Relaxed surfaces of PW18Ta4Sb (P4mm)

Miller indices refer to the conventional cell with roughly a = 3.2 Å, c = 38.0 Å. A slab's termination, or an adsorbate's site, needn't be the most stable one. Unless it was free, the lattice is the bulk crystal's, which may come from another functional.

A (001) slab (1 P, 1 Sb, 4 Ta and 18 W atoms), relaxed in PBEsol with the first 17 atoms held:
24
Lattice="3.1864 0 0 0 3.1864 0 0 0 50.8187" pbc="T T F"
Ta 1.593 1.593 13.238
W 0 0 14.872
W 1.593 1.593 16.408
W 0 0 18.003
W 1.593 1.593 19.54
Ta 0 0 21.172
W 1.593 1.593 22.802
W 0 0 24.34
W 1.593 1.593 25.934
W 0 0 27.473
Ta 1.593 1.593 29.102
W 0 0 30.733
W 1.593 1.593 32.272
W 0 0 33.863
W 1.593 1.593 35.401
Ta 0 0 37.035
W 1.593 1.593 38.635
P 1.593 1.593 7.411
W 0 0 8.466
W 1.593 1.593 10.104
W 0 0 11.616
W 0 0 40.219
W 1.593 1.593 41.691
Sb 0 0 43.554
